Relaxed surfaces of LiY6Ni2 (Immm)

Miller indices refer to the conventional cell with roughly a = 9.2 Å, b = 9.6 Å, c = 9.9 Å. A slab's termination, or an adsorbate's site, needn't be the most stable one. Unless it was free, the lattice is the bulk crystal's, which may come from another functional.

A (110) slab (8 Li, 16 Ni and 48 Y atoms), relaxed in PBEsol:
72
Lattice="9.9935 0 0 0 13.246 0 0 0 28.538" pbc="T T F"
Li 4.997 0.174 7.443
Li 0 12.586 7.362
Y 4.997 3.596 8.502
Y 0 9.626 8.593
Y 2.054 1.443 9.034
Y 7.94 1.443 9.034
Y 3.06 7.897 9.075
Y 6.934 7.897 9.075
Y 3.189 11.269 9.589
Y 6.805 11.269 9.589
Y 1.744 4.742 9.724
Y 8.249 4.742 9.724
Ni 0 2.608 10.245
Ni 4.997 9.157 10.277
Y 0 12.466 10.745
Ni 3.696 3.312 10.759
Ni 6.298 3.312 10.759
Ni 1.301 9.908 10.839
Ni 8.693 9.908 10.839
Y 4.997 0.848 10.936
Y 4.997 5.875 10.981
Y 0 7.414 11.187
Ni 4.997 11.107 11.81
Ni 0 4.511 11.948
Y 1.783 2.198 12.272
Y 8.21 2.198 12.272
Y 3.204 8.805 12.327
Y 6.789 8.805 12.327
Y 2.781 12.112 12.87
Y 7.212 12.112 12.87
Y 2.237 5.483 13.013
Y 7.757 5.483 13.013
Y 4.997 3.284 13.415
Y 0 9.962 13.443
Li 0 0.23 14.223
Li 4.997 0.213 14.186
Li 4.997 6.854 14.315
Li 0 6.871 14.352
Y 0 3.8 15.123
Y 4.997 10.368 15.095
Y 2.76 1.602 15.525
Y 7.233 1.602 15.525
Y 2.215 8.218 15.668
Y 7.778 8.218 15.668
Y 1.792 11.525 16.211
Y 8.201 11.525 16.211
Y 3.214 4.887 16.266
Y 6.78 4.887 16.266
Ni 4.997 2.573 16.59
Ni 0 9.224 16.728
Y 4.997 12.916 17.351
Y 0 1.209 17.557
Y 0 6.237 17.602
Ni 3.696 10.422 17.699
Ni 6.298 10.422 17.699
Ni 1.301 3.772 17.779
Ni 8.693 3.772 17.779
Y 4.997 7.864 17.793
Ni 4.997 4.476 18.293
Ni 0 11.173 18.261
Y 3.253 2.342 18.814
Y 6.741 2.342 18.814
Y 1.808 9.061 18.949
Y 8.186 9.061 18.949
Y 2.943 5.641 19.504
Y 7.05 5.641 19.504
Y 1.937 12.434 19.463
Y 8.057 12.434 19.463
Y 4.997 10.705 19.945
Y 0 3.488 20.036
Li 0 6.91 21.095
Li 4.997 7.745 21.176

A (110) slab (4 Li, 8 Ni and 24 Y atoms), relaxed in PBEsol with the first 13 atoms held:
36
Lattice="8.2965 0 0 -2.2777 7.9777 0 0 0 27.8042" pbc="T T F"
Ni 4.748 2.677 11.943
Y -0.68 2.756 12.227
Y 3.182 7.875 12.227
Y 2.549 1.501 12.954
Y 5.275 5.114 12.954
Y 0.342 6.001 13.535
Li 8.112 0.139 14.269
Li 2.825 4.128 14.269
Y 5.308 2.254 15.003
Y 0.375 3.141 15.584
Y 3.101 6.755 15.584
Y 2.468 0.381 16.311
Y 6.33 5.5 16.311
Li -1.89 7.685 7.258
Li 2.999 3.997 7.42
Y 0.412 5.948 8.554
Y 0.094 2.483 9.021
Y 3.657 7.206 9.021
Y 3.421 1.407 9.663
Y 5.605 4.302 9.663
Ni 6.197 1.584 10.208
Ni -0.426 4.982 10.835
Ni 1.111 7.02 10.835
Y -1.708 7.548 10.789
Y 2.341 4.493 11.091
Ni 0.954 5.54 16.648
Y 3.328 3.749 17.474
Y 7.359 0.707 17.651
Ni 4.524 1.238 17.753
Ni 6.071 3.288 17.753
Ni -0.636 6.74 18.354
Y 0.04 4.037 18.857
Y 2.148 6.831 18.857
Y 1.914 1.086 19.538
Y 5.501 5.839 19.538
Y 5.401 2.185 20.008

A (100) slab (6 Li, 12 Ni and 36 Y atoms), relaxed in PBEsol:
54
Lattice="9.5281 0 0 0 9.9935 0 0 0 28.3263" pbc="T T F"
Li 4.764 4.997 7.255
Y 0 3.269 7.85
Y 0 6.724 7.85
Y 1.774 0 7.981
Y 7.754 0 7.981
Li 4.764 0 9.438
Ni 0 1.292 9.471
Ni 0 8.702 9.471
Y 2.976 3.015 9.571
Y 6.552 3.015 9.571
Ni 1.264 4.997 9.597
Ni 8.264 4.997 9.597
Y 2.976 6.979 9.571
Y 6.552 6.979 9.571
Y 0 3.209 11.343
Y 0 6.785 11.343
Y 1.736 0 11.4
Y 7.792 0 11.4
Y 3.058 4.997 12.338
Y 6.47 4.997 12.338
Y 4.764 1.768 12.363
Y 4.764 8.225 12.363
Li 0 0 14.163
Ni 3.397 0 14.163
Ni 6.131 0 14.163
Y 1.918 2.218 14.163
Y 7.61 2.218 14.163
Ni 4.764 3.723 14.163
Li 0 4.997 14.163
Ni 4.764 6.27 14.163
Y 1.918 7.775 14.163
Y 7.61 7.775 14.163
Y 4.764 1.768 15.963
Y 3.058 4.997 15.988
Y 6.47 4.997 15.988
Y 4.764 8.225 15.963
Y 1.736 0 16.926
Y 7.792 0 16.926
Y 0 3.209 16.984
Y 0 6.785 16.984
Ni 1.264 4.997 18.729
Ni 8.264 4.997 18.729
Y 2.976 3.015 18.755
Y 6.552 3.015 18.755
Y 2.976 6.979 18.755
Y 6.552 6.979 18.755
Li 4.764 0 18.888
Ni 0 1.292 18.855
Ni 0 8.702 18.855
Y 1.774 0 20.345
Y 7.754 0 20.345
Y 0 3.269 20.476
Y 0 6.724 20.476
Li 4.764 4.997 21.071

A (011) slab (8 Li, 16 Ni and 48 Y atoms), relaxed in PBEsol:
72
Lattice="8.2965 0 0 -1.9094 15.3145 0 0 0 29.0921" pbc="T T F"
Li 2.692 1.79 7.565
Y 5.798 3.835 8.078
Y 0.686 11.542 8.093
Y 5.615 0.28 8.964
Y 2.408 5.062 8.964
Ni -0.538 5.186 9.048
Y 0.498 7.97 8.962
Y 5.648 12.72 8.962
Ni 2.686 12.833 9.045
Y 5.521 6.875 9.817
Y 3.371 10.113 9.812
Y 0.159 2.452 9.882
Y 0.421 14.515 9.879
Ni 2.585 7.264 10.376
Ni 5.78 14.898 10.413
Y 3.575 2.38 10.811
Y 6.767 10.042 10.88
Li 6.054 4.05 11.022
Li 0.972 11.688 11.031
Y 0.188 5.679 11.435
Y 3.411 13.306 11.437
Ni 4.256 8.363 11.771
Ni 1.003 0.671 11.862
Y 3.567 5.577 12.346
Y 6.499 1.151 12.372
Y 1.425 8.803 12.351
Y -1.535 13.219 12.378
Y 3.177 0.036 13.315
Y 1.261 2.923 13.311
Y 6.353 7.687 13.315
Y 4.431 10.557 13.319
Ni 4.119 2.743 13.476
Ni -0.98 10.407 13.492
Y 6.3 4.198 14.032
Y 1.217 11.869 14.027
Li 0.731 6.02 14.541
Li 3.926 13.671 14.551
Y 0.266 0.178 15.06
Y 3.44 7.821 15.065
Ni 2.447 1.633 15.617
Ni 5.637 9.283 15.6
Y 5.305 1.453 15.781
Y 3.39 4.34 15.777
Y 0.226 9.133 15.773
Y 6.6 12.003 15.777
Y 0.067 3.225 16.72
Y 6.192 6.471 16.714
Y 3.232 10.887 16.741
Y 1.09 14.114 16.746
Ni 5.563 3.705 17.23
Ni 0.401 11.328 17.321
Y 1.246 6.384 17.655
Y 4.469 14.012 17.657
Li 0.513 0.326 18.07
Li 3.685 8.003 18.061
Y 6.186 9.649 18.212
Y 2.991 1.996 18.281
Ni 7.174 4.792 18.679
Ni 2.072 12.427 18.716
Y 6.408 1.924 19.21
Y 4.236 5.175 19.213
Y 1.287 9.577 19.28
Y -0.864 12.815 19.275
Ni 1.971 6.858 20.047
Ni 5.196 14.504 20.044
Y 0.951 4.096 20.128
Y 7.305 6.97 20.131
Y 4.16 11.72 20.13
Y 2.249 14.628 20.128
Y 0.769 0.541 21.014
Y 3.971 8.149 20.999
Li 3.874 2.587 21.527

A (101) slab (8 Li, 16 Ni and 48 Y atoms), relaxed in PBEsol:
72
Lattice="8.2965 0 0 2.6459 15.6012 0 0 0 28.8385" pbc="T T F"
Li 5.298 2.107 7.49
Y 7.9 0.265 8.673
Ni 7.247 6.566 8.677
Y 5.001 8.142 8.651
Ni 4.475 14.309 8.668
Y 7.268 14.469 9.239
Y 8.082 3.861 9.251
Y 1.765 6.659 9.298
Y 5.313 11.655 9.284
Y 8.106 9.424 9.372
Y 10.321 12.54 9.375
Y 2.597 1.616 9.489
Y 4.829 4.835 9.483
Ni 0.363 1.604 10.91
Y 5.746 1.794 10.922
Ni 4.076 6.936 10.913
Ni 5.86 9.41 10.885
Ni 9.571 14.661 10.882
Y 2.919 9.585 10.981
Li 7.851 11.959 10.999
Li 2.336 4.173 11.053
Y 7.055 6.723 11.171
Y 4.235 14.452 11.165
Y 8.137 3.665 12.634
Y 7.473 14.496 12.611
Y 1.973 6.696 12.677
Y 5.335 11.439 12.652
Y 2.794 1.755 13.014
Y 4.757 4.578 13.028
Y 8.257 9.572 12.985
Y 10.24 12.378 12.97
Y 7.718 0.417 13.434
Y 4.884 8.2 13.473
Ni 5.57 1.922 13.591
Ni 2.734 9.709 13.623
Li 7.552 6.338 14.432
Li 4.752 14.127 14.406
Ni 4.088 2.941 15.247
Ni 9.57 10.756 15.215
Y 1.94 4.447 15.404
Y 7.42 12.265 15.366
Y 4.901 0.286 15.811
Y 6.864 3.109 15.824
Y 2.064 8.087 15.869
Y 4.048 10.893 15.854
Y 1.522 1.199 16.205
Y 4.832 5.969 16.228
Y 6.969 9.026 16.186
Y 10.332 13.769 16.162
Y 8.07 6.013 17.674
Y 5.249 13.742 17.667
Li 7.323 0.69 17.786
Li 4.453 8.506 17.84
Y 3.912 3.07 17.916
Ni 0.999 3.26 17.929
Y 9.385 10.88 17.858
Ni 8.228 13.529 17.926
Ni 2.733 5.805 17.957
Ni 6.445 11.055 17.953
Y 7.061 3.248 19.349
Y 4.829 0.029 19.356
Y 1.983 7.925 19.463
Y 4.198 11.041 19.466
Y 10.539 13.806 19.54
Y 1.576 1.002 19.587
Y 5.036 5.996 19.6
Y 6.992 8.81 19.555
Y 1.758 4.599 20.165
Ni 7.829 6.156 20.171
Y 7.303 12.323 20.187
Ni 5.057 13.899 20.162
Li 4.36 2.757 21.348
